Relaxed crystal structures

Ca3WO6 (P21/c), relaxed in PBE:
{"group": "P2_1/c", "cell": {"a": 5.571, "b": 5.854, "c": 9.791, "beta": 124.47}, "sites": [["Ca", "2a", 0, 0, 0], ["Ca", "4e", 0.2264, 0.0565, 0.7421], ["W", "2d", 0.5, 0, 0.5], ["O", "4e", 0.1663, 0.1756, 0.4502], ["O", "4e", 0.2598, 0.7253, 0.4269], ["O", "4e", 0.3914, 0.0559, 0.2758]]}

CaZr(BO3)2 (R-3), relaxed in PBE:
{"group": "R-3", "cell": {"a": 4.97, "c": 16.332}, "sites": [["Ca", "3a", 0, 0, 0], ["Zr", "3b", 0, 0, 0.5], ["B", "6c", 0, 0, 0.243], ["O", "18f", 0.26, -0.0343, 0.2437]]}

CaTa2O6 (Pmc21), relaxed in PBE:
{"group": "Pmc2_1", "cell": {"a": 7.873, "b": 5.465, "c": 5.551}, "sites": [["Ca", "2a", 0, 0.7457, 0.03], ["Ta", "4c", 0.2601, 0.2465, -0.0022], ["O", "2a", 0, 0.8206, 0.4671], ["O", "2b", 0.5, 0.6875, 0.4949], ["O", "4c", 0.1997, 0.4682, 0.2631], ["O", "4c", 0.2663, 0.0429, 0.6928]]}

CaTa2O6 (P-31m), relaxed in PBE:
{"group": "P-31m", "cell": {"a": 5.309, "c": 5.044}, "sites": [["Ca", "1a", 0, 0, 0], ["Ta", "2d", "1/3", "2/3", 0.5], ["O", "6k", 0.3697, 0, 0.2847]]}

Ca2Zr5O12 (P-1), relaxed in PBE:
{"group": "P-1", "cell": {"a": 6.414, "b": 6.25, "c": 6.428, "alpha": 100.1, "beta": 98.89, "gamma": 99.1}, "sites": [["Zr", "1a", 0, 0, 0], ["Ca", "2i", 0.1298, 0.3009, 0.6079], ["Zr", "2i", 0.6049, 0.1456, 0.3294], ["Zr", "2i", 0.3136, 0.6052, 0.1429], ["O", "2i", 0.314, 0.9423, 0.1163], ["O", "2i", 0.0943, 0.3267, 0.975], ["O", "2i", 0.9038, 0.0785, 0.2997], ["O", "2i", 0.4417, 0.5961, 0.8352], ["O", "2i", 0.7988, 0.4085, 0.58], ["O", "2i", 0.5642, 0.8238, 0.4145]]}

Ca2Hf5O12 (P-1), relaxed in PBE:
{"group": "P-1", "cell": {"a": 6.396, "b": 6.204, "c": 6.431, "alpha": 100.22, "beta": 98.99, "gamma": 99.01}, "sites": [["Hf", "1a", 0, 0, 0], ["Ca", "2i", 0.1271, 0.3002, 0.6084], ["Hf", "2i", 0.6033, 0.1467, 0.3317], ["Hf", "2i", 0.3161, 0.6051, 0.143], ["O", "2i", 0.3123, 0.9444, 0.1221], ["O", "2i", 0.0958, 0.3275, 0.9768], ["O", "2i", 0.9016, 0.08, 0.2968], ["O", "2i", 0.4418, 0.5986, 0.8378], ["O", "2i", 0.7955, 0.4091, 0.58], ["O", "2i", 0.5659, 0.8235, 0.4135]]}

Ca2Hf3Zr2O12 (P-1), relaxed in PBE:
{"group": "P-1", "cell": {"a": 6.343, "b": 6.242, "c": 6.45, "alpha": 100.16, "beta": 99.12, "gamma": 98.83}, "sites": [["Hf", "1a", 0, 0, 0], ["Ca", "2i", 0.1297, 0.3, 0.6069], ["Hf", "2i", 0.6023, 0.149, 0.3332], ["Zr", "2i", 0.3061, 0.6084, 0.1386], ["O", "2i", 0.3138, 0.9504, 0.1229], ["O", "2i", 0.0831, 0.3257, 0.9698], ["O", "2i", 0.9022, 0.0813, 0.2966], ["O", "2i", 0.4429, 0.5995, 0.8381], ["O", "2i", 0.7967, 0.4115, 0.5812], ["O", "2i", 0.5633, 0.8247, 0.4111]]}

Ca2Hf5O12 (P1), relaxed in PBE:
{"group": "P1", "cell": {"a": 6.297, "b": 6.241, "c": 6.435, "alpha": 98.57, "beta": 100.46, "gamma": 99.04}, "sites": [["Hf", "1a", 0, 0, 0], ["Ca", "1a", 0.1444, 0.3058, 0.6063], ["Ca", "1a", 0.3096, 0.6059, 0.1272], ["Hf", "1a", 0.6128, 0.1467, 0.331], ["Hf", "1a", 0.8724, 0.6938, 0.3827], ["Hf", "1a", 0.7096, 0.3832, 0.8626], ["Hf", "1a", 0.4016, 0.8432, 0.6709], ["O", "1a", 0.3177, 0.9985, 0.1368], ["O", "1a", 0.0378, 0.313, 0.9352], ["O", "1a", 0.9153, 0.0513, 0.3167], ["O", "1a", 0.6682, 0.0453, 0.9115], ["O", "1a", 0.9079, 0.6822, 0.0552], ["O", "1a", 0.0793, 0.8972, 0.7003], ["O", "1a", 0.4562, 0.5848, 0.816], ["O", "1a", 0.8071, 0.4357, 0.5711], ["O", "1a", 0.5929, 0.8177, 0.4388], ["O", "1a", 0.6257, 0.4171, 0.1769], ["O", "1a", 0.177, 0.6059, 0.4262], ["O", "1a", 0.4554, 0.1711, 0.5898]]}

Ca2ScTaO6 (P21/c), relaxed in PBE:
{"group": "P2_1/n", "cell": {"a": 5.527, "b": 5.696, "c": 7.916, "beta": 90.04}, "sites": [["Ca", "4e", 0.9876, 0.0498, 0.2515], ["Sc", "2b", 0.5, 0, 0], ["Ta", "2c", 0.5, 0, 0.5], ["O", "4e", 0.0976, 0.466, 0.2428], ["O", "4e", 0.7086, 0.3034, 0.0492], ["O", "4e", 0.6938, 0.2891, 0.4462]]}
